Relaxed surfaces of MnGe2O6 (P42/mnm)

Miller indices refer to the conventional cell with roughly a = 4.4 Å, c = 8.6 Å. A slab's termination, or an adsorbate's site, needn't be the most stable one. Unless it was free, the lattice is the bulk crystal's, which may come from another functional.

A (110) slab (32 Ge, 16 Mn and 96 O atoms), relaxed in r2SCAN:
144
Lattice="8.631 0 0 0 12.4504 0 0 0 26.0328" pbc="T T F"
O 1.417 6.214 7.08
O 4.316 6.222 7.119
O 7.214 6.214 7.08
O 1.417 12.439 7.08
O 4.316 12.448 7.119
O 7.214 12.439 7.08
O 0 1.947 8.191
O 2.845 1.952 8.205
O 5.786 1.952 8.205
O 0 4.271 8.198
O 2.846 4.268 8.209
O 5.785 4.268 8.209
Mn 0 6.219 8.16
Ge 2.867 6.224 8.182
Ge 5.764 6.224 8.182
O 0 8.173 8.191
O 2.845 8.178 8.205
O 5.786 8.178 8.205
O 0 10.496 8.198
O 2.846 10.493 8.209
O 5.785 10.493 8.209
Mn 0 12.444 8.16
Ge 2.867 12.449 8.182
Ge 5.764 12.449 8.182
Mn 4.316 3.111 8.441
Mn 4.316 9.336 8.441
Ge 1.427 3.108 8.503
Ge 7.204 3.108 8.503
Ge 1.427 9.334 8.503
Ge 7.204 9.334 8.503
O 1.471 0 9.501
O 7.16 0 9.501
O 1.471 6.225 9.501
O 4.316 6.224 9.534
O 7.16 6.225 9.501
O 4.316 12.449 9.534
O 4.316 3.112 10.241
O 4.316 9.337 10.241
O 1.442 3.11 10.3
O 7.189 3.11 10.3
O 1.442 9.336 10.3
O 7.189 9.336 10.3
Ge 1.442 0 11.341
Ge 7.189 0 11.341
Ge 1.442 6.225 11.341
Ge 7.189 6.225 11.341
O 0 1.213 11.438
O 2.874 1.219 11.445
O 5.757 1.219 11.445
O 0 5.012 11.437
O 2.873 5.005 11.444
O 5.758 5.005 11.444
Mn 4.316 6.224 11.37
O 0 7.438 11.438
O 2.874 7.444 11.445
O 5.757 7.444 11.445
O 0 11.237 11.437
O 2.873 11.231 11.444
O 5.758 11.231 11.444
Mn 4.316 12.449 11.37
Mn 0 3.112 11.547
Ge 2.872 3.112 11.533
Ge 5.759 3.112 11.533
Mn 0 9.337 11.547
Ge 2.872 9.337 11.533
Ge 5.759 9.337 11.533
O 1.439 3.112 12.717
O 4.316 3.113 12.669
O 7.193 3.112 12.717
O 1.439 9.338 12.717
O 4.316 9.338 12.669
O 7.193 9.338 12.717
O 1.438 0.001 13.315
O 7.193 0.001 13.315
O 1.438 6.226 13.315
O 7.193 6.226 13.315
O 4.316 0.001 13.363
O 4.316 6.226 13.363
Mn 0 0.001 14.488
Ge 2.872 0.001 14.499
Ge 5.759 0.001 14.499
Mn 0 6.227 14.488
Ge 2.872 6.226 14.499
Ge 5.759 6.226 14.499
O 0 1.902 14.596
O 2.873 1.895 14.588
O 5.758 1.895 14.588
O 0 4.327 14.594
O 2.874 4.333 14.587
O 5.757 4.333 14.587
O 0 8.127 14.596
O 2.873 8.12 14.588
O 5.758 8.12 14.588
O 0 10.553 14.594
O 2.874 10.559 14.587
O 5.757 10.559 14.587
Ge 1.442 3.114 14.692
Mn 4.316 3.113 14.662
Ge 7.189 3.114 14.692
Ge 1.442 9.34 14.692
Mn 4.316 9.338 14.662
Ge 7.189 9.34 14.692
O 1.442 0.001 15.733
O 7.189 0.001 15.733
O 1.442 6.227 15.733
O 7.189 6.227 15.733
O 4.316 0.002 15.79
O 4.316 6.228 15.79
O 1.471 3.117 16.532
O 4.316 3.117 16.498
O 7.16 3.117 16.532
O 1.471 9.342 16.532
O 4.316 9.343 16.498
O 7.16 9.342 16.532
Ge 1.427 0.002 17.53
Ge 7.204 0.002 17.53
Ge 1.427 6.227 17.53
Ge 7.204 6.227 17.53
Mn 4.316 0.004 17.59
Mn 4.316 6.229 17.59
O 0 1.165 17.834
O 2.847 1.162 17.824
O 5.784 1.162 17.824
O 0 5.067 17.841
O 2.845 5.071 17.827
O 5.786 5.071 17.827
O 0 7.39 17.834
O 2.847 7.387 17.824
O 5.784 7.387 17.824
O 0 11.292 17.841
O 2.845 11.296 17.827
O 5.786 11.296 17.827
Mn 0 3.113 17.872
Ge 2.867 3.117 17.851
Ge 5.764 3.117 17.851
Mn 0 9.338 17.872
Ge 2.867 9.343 17.851
Ge 5.764 9.343 17.851
O 4.316 3.117 18.914
O 4.316 9.342 18.914
O 1.417 3.109 18.953
O 7.214 3.109 18.953
O 1.417 9.334 18.953
O 7.214 9.334 18.953

A (210) slab (24 Ge, 12 Mn and 72 O atoms, net moment 1.9 μB), relaxed in r2SCAN with the first 48 atoms held:
108
Lattice="8.631 0 0 0 9.8429 0 0 0 26.6346" pbc="T T F"
O 1.445 5.524 11.077
O 4.316 5.524 11.077
O 7.186 5.524 11.077
Ge 1.437 8.859 11.238
Mn 4.316 8.859 11.238
Ge 7.194 8.859 11.238
O 1.445 2.35 11.4
O 4.316 2.35 11.399
O 7.186 2.35 11.4
O 0 7.713 11.62
O 2.87 7.713 11.62
O 5.761 7.713 11.62
Mn 0 5.906 12.223
Ge 2.878 5.906 12.223
Ge 5.753 5.906 12.223
O 0 4.098 12.825
O 2.87 4.098 12.825
O 5.761 4.098 12.825
O 1.445 9.461 13.046
O 4.316 9.461 13.046
O 7.186 9.461 13.046
Ge 1.437 2.953 13.207
Mn 4.316 2.953 13.207
Ge 7.194 2.953 13.207
O 1.445 6.288 13.368
O 4.316 6.288 13.368
O 7.186 6.288 13.368
O 0 1.807 13.589
O 2.87 1.807 13.589
O 5.761 1.807 13.589
Mn 0 0 14.191
Ge 2.878 0 14.191
Ge 5.753 0 14.191
O 0 8.035 14.794
O 2.87 8.036 14.794
O 5.761 8.036 14.794
O 1.445 3.555 15.014
O 4.316 3.555 15.014
O 7.186 3.555 15.014
Ge 1.437 6.89 15.176
Mn 4.316 6.89 15.176
Ge 7.194 6.89 15.176
O 1.445 0.382 15.337
O 4.316 0.382 15.337
O 7.186 0.382 15.337
O 0 5.745 15.557
O 2.87 5.745 15.557
O 5.761 5.745 15.557
O 1.425 7.803 7.135
O 7.206 7.803 7.135
O 4.316 7.804 7.157
Mn 0 7.816 8.214
Ge 2.872 7.77 8.258
Ge 5.759 7.77 8.258
O 2.804 5.949 8.633
O 5.827 5.949 8.633
O 0 5.994 8.695
O 1.395 1.513 9.133
O 7.236 1.513 9.133
O 4.316 1.582 9.125
Mn 4.316 4.847 9.179
O 2.797 3.73 9.44
O 5.834 3.73 9.44
O 0 3.776 9.439
Ge 1.438 4.931 9.375
Ge 7.193 4.931 9.375
O 1.478 8.26 9.442
O 7.153 8.26 9.442
O 4.316 8.234 9.469
Mn 0 1.874 10.171
Ge 2.878 1.903 10.184
Ge 5.753 1.903 10.184
O 0 0.138 10.888
O 2.869 0.144 10.897
O 5.762 0.144 10.897
Mn 0 3.969 16.141
Ge 2.879 3.969 16.137
Ge 5.752 3.969 16.137
O 0 2.182 16.875
O 2.846 2.182 16.865
O 5.785 2.182 16.865
Ge 1.433 0.961 17.033
Ge 7.198 0.961 17.033
O 1.466 7.519 16.97
O 4.316 7.485 16.958
O 7.165 7.519 16.97
Mn 4.316 0.965 17.074
O 1.438 4.336 17.287
O 4.316 4.33 17.314
O 7.193 4.336 17.287
O 0 9.839 17.685
O 2.858 9.823 17.658
O 5.773 9.823 17.658
Ge 2.881 7.822 18.244
Ge 5.75 7.822 18.244
Mn 0 7.887 18.257
O 0 6.112 18.849
O 2.824 6.063 18.906
O 5.807 6.063 18.906
Ge 1.43 4.837 19.057
Mn 4.316 4.777 19.099
Ge 7.201 4.837 19.057
O 4.316 8.264 19.241
O 1.407 8.29 19.259
O 7.224 8.29 19.259
O 2.876 3.83 19.611
O 5.755 3.83 19.611
O 0 3.912 19.696

A (100) slab (16 Ge, 8 Mn and 48 O atoms), relaxed in r2SCAN:
72
Lattice="4.4019 0 0 0 8.631 0 0 0 31.3943" pbc="T T F"
O 3.809 4.316 7.031
O 3.712 1.434 7.073
O 3.712 7.197 7.073
Mn 4.3 0 7.978
Ge 4.303 2.881 8.027
Ge 4.303 5.75 8.027
O 0.965 1.485 8.742
O 0.965 7.146 8.742
O 0.969 4.316 8.791
O 3.084 0 9.343
O 3.087 2.881 9.385
O 3.087 5.75 9.385
Ge 2.16 1.447 10.172
Mn 2.173 4.316 10.203
Ge 2.16 7.184 10.172
O 1.303 0 10.995
O 1.308 2.875 11.034
O 1.308 5.756 11.034
O 3.506 1.443 11.539
O 3.506 7.188 11.539
O 3.52 4.316 11.575
Mn 4.366 0 12.383
Ge 4.374 2.879 12.398
Ge 4.374 5.752 12.398
O 0.835 1.442 13.231
O 0.835 7.189 13.231
O 0.842 4.316 13.25
O 3.036 0 13.742
O 3.036 2.867 13.753
O 3.036 5.764 13.753
Ge 2.174 1.437 14.595
Mn 2.174 4.316 14.596
Ge 2.174 7.194 14.595
O 1.317 0 15.438
O 1.315 2.871 15.445
O 1.315 5.76 15.445
O 3.516 1.445 15.949
O 3.516 7.186 15.949
O 3.518 4.316 15.956
Mn 4.375 0 16.798
Ge 4.374 2.878 16.8
Ge 4.374 5.753 16.8
O 0.835 1.449 17.642
O 0.835 7.182 17.642
O 0.835 4.316 17.653
O 3.043 0 18.144
O 3.036 2.874 18.163
O 3.036 5.757 18.163
Ge 2.173 1.437 18.996
Mn 2.165 4.316 19.011
Ge 2.173 7.194 18.996
O 1.32 0 19.82
O 1.305 2.872 19.855
O 1.305 5.759 19.855
O 3.509 1.441 20.36
O 3.504 4.316 20.4
O 3.509 7.19 20.36
Mn 4.374 0 21.191
Ge 4.361 2.869 21.222
Ge 4.361 5.762 21.222
O 0.886 1.434 22.01
O 0.886 7.197 22.01
O 0.884 4.316 22.051
O 3.17 0 22.603
O 3.166 2.83 22.653
O 3.166 5.801 22.653
Ge 2.102 1.435 23.368
Mn 2.099 4.316 23.416
Ge 2.102 7.196 23.368
O 1.511 2.882 24.321
O 1.511 5.749 24.321
O 1.608 0 24.363

A (201) slab (40 Ge, 20 Mn and 120 O atoms), relaxed in r2SCAN:
180
Lattice="8.8038 0 0 0 17.8144 0 0 0 26.246" pbc="T T F"
O 2.769 15.381 7.139
O 7.171 15.381 7.139
O 1.243 0.489 7.792
O 5.645 0.489 7.792
O 2.892 12.553 7.841
O 7.294 12.553 7.841
Ge 2.122 16.824 7.974
Ge 6.523 16.824 7.974
O 3.854 2.406 8.096
O 8.256 2.406 8.096
Mn 2.28 14.106 8.413
Mn 6.682 14.106 8.413
O 2.799 9.802 8.463
O 7.201 9.802 8.463
O 1.013 5.283 8.787
O 5.415 5.283 8.787
O 1.161 15.622 8.878
O 5.563 15.622 8.878
Ge 0.114 3.822 8.958
Ge 4.516 3.822 8.958
O 3.526 17.265 8.98
O 7.928 17.265 8.98
O 2.914 7.071 9.14
O 7.315 7.071 9.14
Ge 2.294 11.388 9.134
Ge 6.696 11.388 9.134
Mn 0.11 1.077 9.214
Mn 4.512 1.077 9.214
O 1.22 12.904 9.473
O 5.622 12.904 9.473
O 3.471 14.476 9.735
O 7.873 14.476 9.735
O 1.08 2.573 9.815
O 5.482 2.573 9.815
Ge 2.301 8.649 9.761
Ge 6.703 8.649 9.761
O 3.122 4.229 9.983
O 7.524 4.229 9.983
Mn 2.139 5.87 10.218
Mn 6.541 5.87 10.218
O 1.217 10.202 10.18
O 5.618 10.202 10.18
Ge 0.011 16.107 10.215
Ge 4.413 16.107 10.215
O 3.503 11.729 10.45
O 7.905 11.729 10.45
O 0.954 17.682 10.505
O 5.356 17.682 10.505
O 3.178 1.433 10.688
O 7.58 1.433 10.688
O 1.202 7.465 10.723
O 5.604 7.465 10.723
Ge 0.022 13.293 10.893
Ge 4.424 13.293 10.893
O 3.489 8.978 11.108
O 7.89 8.978 11.108
Ge 2.268 3.02 11.168
Ge 6.67 3.02 11.168
O 0.871 14.891 11.34
O 5.272 14.891 11.34
O 1.291 4.592 11.484
O 5.693 4.592 11.484
O 3.095 16.441 11.451
O 7.497 16.441 11.451
Mn 0.029 10.534 11.591
Mn 4.431 10.534 11.591
O 3.484 6.189 11.691
O 7.886 6.189 11.691
Ge 2.253 0.253 11.847
Ge 6.655 0.253 11.847
O 0.906 12.122 12.041
O 5.308 12.122 12.041
Ge 4.399 7.738 12.169
Ge 8.801 7.738 12.169
O 3.093 13.632 12.215
O 7.495 13.632 12.215
O 1.38 1.834 12.326
O 5.781 1.834 12.326
O 3.552 3.38 12.454
O 7.954 3.38 12.454
Mn 2.231 15.251 12.642
Mn 6.633 15.251 12.642
O 0.903 9.321 12.68
O 5.305 9.321 12.68
Ge 0.024 4.993 12.817
Ge 4.425 4.993 12.817
O 3.103 10.876 12.957
O 7.505 10.876 12.957
O 1.369 16.878 13.042
O 5.771 16.878 13.042
O 3.57 0.562 13.203
O 7.972 0.562 13.203
O 0.902 6.564 13.288
O 5.303 6.564 13.288
Ge 2.225 12.447 13.429
Ge 6.627 12.447 13.429
Mn 0.032 2.189 13.605
Mn 4.434 2.189 13.605
O 3.104 8.118 13.567
O 7.506 8.118 13.567
O 1.351 14.06 13.792
O 5.753 14.06 13.792
O 3.58 15.606 13.92
O 7.982 15.606 13.92
O 0.892 3.808 14.03
O 5.294 3.808 14.03
Ge 2.199 9.701 14.077
Ge 6.6 9.701 14.077
O 3.107 5.318 14.205
O 7.509 5.318 14.205
Ge 0.052 17.187 14.399
Ge 4.454 17.187 14.399
O 1.283 11.251 14.554
O 5.685 11.251 14.554
Mn 2.228 6.906 14.657
Mn 6.63 6.906 14.657
O 0.894 0.999 14.794
O 5.296 0.999 14.794
O 3.492 12.848 14.763
O 7.894 12.848 14.763
O 3.072 2.548 14.906
O 7.474 2.548 14.906
O 1.287 8.462 15.138
O 5.689 8.462 15.138
Ge 0.067 14.42 15.078
Ge 4.469 14.42 15.078
Ge 2.223 4.147 15.352
Ge 6.625 4.147 15.352
O 3.403 9.975 15.523
O 7.804 9.975 15.523
O 0.978 16.007 15.556
O 5.38 16.007 15.556
O 3.155 17.572 15.74
O 7.557 17.572 15.74
O 1.301 5.711 15.796
O 5.703 5.711 15.796
Ge 2.212 1.333 16.031
Ge 6.614 1.333 16.031
Mn 4.341 11.57 16.028
Mn 8.743 11.57 16.028
O 3.417 7.238 16.067
O 7.819 7.238 16.067
O 0.923 13.211 16.261
O 5.325 13.211 16.261
O 3.281 14.867 16.432
O 7.683 14.867 16.432
O 1.27 2.964 16.51
O 5.672 2.964 16.51
Ge 0.1 8.791 16.486
Ge 4.502 8.791 16.486
O 3.42 4.537 16.773
O 7.822 4.537 16.773
Mn 2.311 16.363 17.032
Mn 6.713 16.363 17.032
Ge 0.093 6.051 17.113
Ge 4.495 6.051 17.113
O 0.712 10.369 17.106
O 5.114 10.369 17.106
O 1.324 0.174 17.265
O 5.726 0.174 17.265
Ge 2.315 13.618 17.288
Ge 6.717 13.618 17.288
O 3.361 1.817 17.368
O 7.763 1.817 17.368
O 3.217 12.159 17.461
O 7.619 12.159 17.461
Mn 0.079 3.333 17.833
Mn 4.481 3.333 17.833
O 0.598 7.638 17.783
O 5 7.638 17.783
O 1.652 15.034 18.149
O 6.053 15.034 18.149
Ge 4.323 0.616 18.272
Ge 8.725 0.616 18.272
O 0.692 4.887 18.405
O 5.094 4.887 18.405
O 3.443 16.952 18.455
O 7.845 16.952 18.455
O 0.569 2.059 19.107
O 4.971 2.059 19.107
